Relaxed structures: R-3m Pt2Te3(0001) on Fm-3m Co(110)

5 cells of Pt2Te3(0001) on 8 of Co(110), with [10-10] along [001]; the film is strained by +0.8% and −1.3% in the plane and +0.6% along its normal. The learned potential PET-MAD placed the film on the substrate, for up to three pairs of terminations. DFT then relaxed up to 6 Å on each side of the interface, with the rest of the substrate held and the rest of the film rigid, and the same atoms of each slab alone.

The interface (80 Co, 20 Pt and 30 Te atoms), relaxed in r2SCAN+rVV10:
130
Lattice="0 7.0045 0 -9.9059 -3.5023 0 0 0 40.96" pbc="T T F"
Co -8.668 -1.751 6.731
Co -6.191 -1.751 6.731
Co -8.668 1.751 6.731
Co -6.191 1.751 6.731
Co -3.715 1.751 6.731
Co -1.238 1.751 6.731
Co -3.715 5.253 6.731
Co -1.238 5.253 6.731
Co -7.429 0 7.969
Co -4.953 0 7.969
Co -2.477 0 7.969
Co 0 0 7.969
Co -7.429 3.502 7.969
Co -4.953 3.502 7.969
Co -2.477 3.502 7.969
Co 0 3.502 7.969
Co -8.668 -1.751 9.207
Co -6.191 -1.751 9.207
Co -8.668 1.751 9.207
Co -6.191 1.751 9.207
Co -3.715 1.751 9.207
Co -1.238 1.751 9.207
Co -3.715 5.253 9.207
Co -1.238 5.253 9.207
Co -7.429 0 10.445
Co -4.953 0 10.445
Co -2.477 0 10.445
Co 0 0 10.445
Co -7.429 3.502 10.445
Co -4.953 3.502 10.445
Co -2.477 3.502 10.445
Co 0 3.502 10.445
Co -8.668 -1.751 11.684
Co -6.191 -1.751 11.684
Co -8.668 1.751 11.684
Co -6.191 1.751 11.684
Co -3.715 1.751 11.684
Co -1.238 1.751 11.684
Co -3.715 5.253 11.684
Co -1.238 5.253 11.684
Co -9.904 -0.002 12.916
Co -7.431 -0.002 12.916
Co -4.95 -0.005 12.926
Co -2.476 -0.001 12.914
Co -7.426 3.499 12.919
Co -4.953 3.501 12.914
Co -2.478 3.497 12.926
Co -0.003 7.002 12.918
Co -8.667 -1.765 14.175
Co -6.192 -1.744 14.159
Co -6.184 1.737 14.172
Co -3.719 1.746 14.168
Co -8.667 1.761 14.153
Co -1.236 1.758 14.16
Co -3.709 5.247 14.168
Co -1.243 5.239 14.172
Co -9.894 0.001 15.365
Co -7.439 0.001 15.364
Co -4.945 -0.021 15.425
Co -2.471 0.004 15.355
Co -7.416 3.496 15.382
Co -4.957 3.507 15.355
Co -2.482 3.481 15.427
Co -0.01 6.998 15.383
Co -8.667 -1.786 16.646
Co -6.223 -1.732 16.608
Co -6.167 1.725 16.633
Co -3.746 1.742 16.627
Co -8.666 1.782 16.585
Co -1.204 1.768 16.609
Co -3.681 5.244 16.627
Co -1.26 5.228 16.633
Co -2.465 0.086 17.714
Co -4.963 3.592 17.716
Co -9.886 0.062 17.768
Co -7.448 0.062 17.77
Co -7.41 3.473 17.821
Co -0.017 6.975 17.819
Co -4.946 -0.129 17.922
Co -2.483 3.369 17.925
Te -6.636 -1.686 19.469
Te -8.665 1.829 19.454
Te -4.689 1.843 19.539
Te -0.784 1.813 19.471
Te -2.726 5.344 19.542
Pt -8.663 -0.596 20.933
Pt -4.699 -0.657 21.044
Pt -2.718 2.846 21.048
Pt -6.683 2.879 21.004
Pt -0.735 6.381 21.011
Te -8.661 -2.923 22.323
Te -6.688 0.54 22.346
Te -2.72 0.526 22.407
Te -4.699 4.028 22.404
Te -0.729 4.044 22.353
Te -6.683 -1.666 24.99
Te -8.664 1.836 24.99
Te -4.702 1.836 24.99
Te -0.74 1.836 24.99
Te -2.721 5.338 24.99
Pt -8.664 -0.482 26.201
Pt -4.702 -0.482 26.201
Pt -6.683 3.02 26.201
Pt -2.721 3.02 26.201
Pt -0.74 6.522 26.201
Pt -8.664 -2.808 27.672
Pt -6.683 0.694 27.672
Pt -2.721 0.695 27.672
Pt -4.702 4.197 27.672
Pt -0.74 4.197 27.672
Te -6.683 -1.624 28.883
Te -8.664 1.878 28.883
Te -4.702 1.878 28.883
Te -0.74 1.878 28.883
Te -2.721 5.38 28.883
Te -8.674 -0.437 31.587
Te -4.712 -0.437 31.587
Te -6.693 3.065 31.587
Te -2.73 3.065 31.587
Te -0.749 6.568 31.587
Pt -8.673 -2.758 32.967
Pt -6.692 0.744 32.967
Pt -2.729 0.744 32.967
Pt -4.71 4.247 32.967
Pt -0.748 4.247 32.967
Te -6.692 -1.573 34.369
Te -8.673 1.929 34.369
Te -4.711 1.929 34.369
Te -0.749 1.929 34.369
Te -2.73 5.432 34.369

The strained slab of R-3m Pt2Te3(0001) alone (20 Pt and 30 Te atoms), relaxed in r2SCAN+rVV10:
50
Lattice="0 7.0045 0 -9.9059 -3.5023 0 0 0 28" pbc="T T F"
Te -6.689 -1.788 6.612
Te -8.67 1.714 6.612
Te -4.708 1.714 6.612
Te -0.745 1.714 6.612
Te -2.727 5.217 6.612
Pt -8.669 -0.605 8
Pt -4.707 -0.605 8
Pt -6.688 2.897 8
Pt -2.726 2.897 8
Pt -0.745 6.4 8
Te -8.669 -2.925 9.371
Te -6.688 0.577 9.371
Te -2.726 0.577 9.371
Te -4.707 4.079 9.371
Te -0.745 4.079 9.371
Te -6.678 -1.713 12.054
Te -8.659 1.789 12.054
Te -4.697 1.789 12.054
Te -0.735 1.789 12.054
Te -2.716 5.292 12.054
Pt -8.659 -0.529 13.265
Pt -4.697 -0.529 13.265
Pt -6.678 2.973 13.265
Pt -2.716 2.973 13.265
Pt -0.735 6.476 13.265
Pt -8.659 -2.854 14.736
Pt -6.678 0.648 14.736
Pt -2.716 0.648 14.736
Pt -4.697 4.15 14.736
Pt -0.734 4.15 14.736
Te -6.678 -1.671 15.947
Te -8.659 1.831 15.947
Te -4.697 1.831 15.947
Te -0.735 1.831 15.947
Te -2.716 5.334 15.947
Te -8.669 -0.484 18.651
Te -4.706 -0.484 18.651
Te -6.687 3.019 18.651
Te -2.725 3.019 18.651
Te -0.744 6.521 18.651
Pt -8.668 -2.804 20.031
Pt -6.686 0.698 20.031
Pt -2.724 0.698 20.031
Pt -4.705 4.2 20.031
Pt -0.743 4.2 20.031
Te -6.687 -1.62 21.433
Te -8.668 1.883 21.433
Te -4.706 1.883 21.433
Te -0.744 1.883 21.433
Te -2.725 5.385 21.433
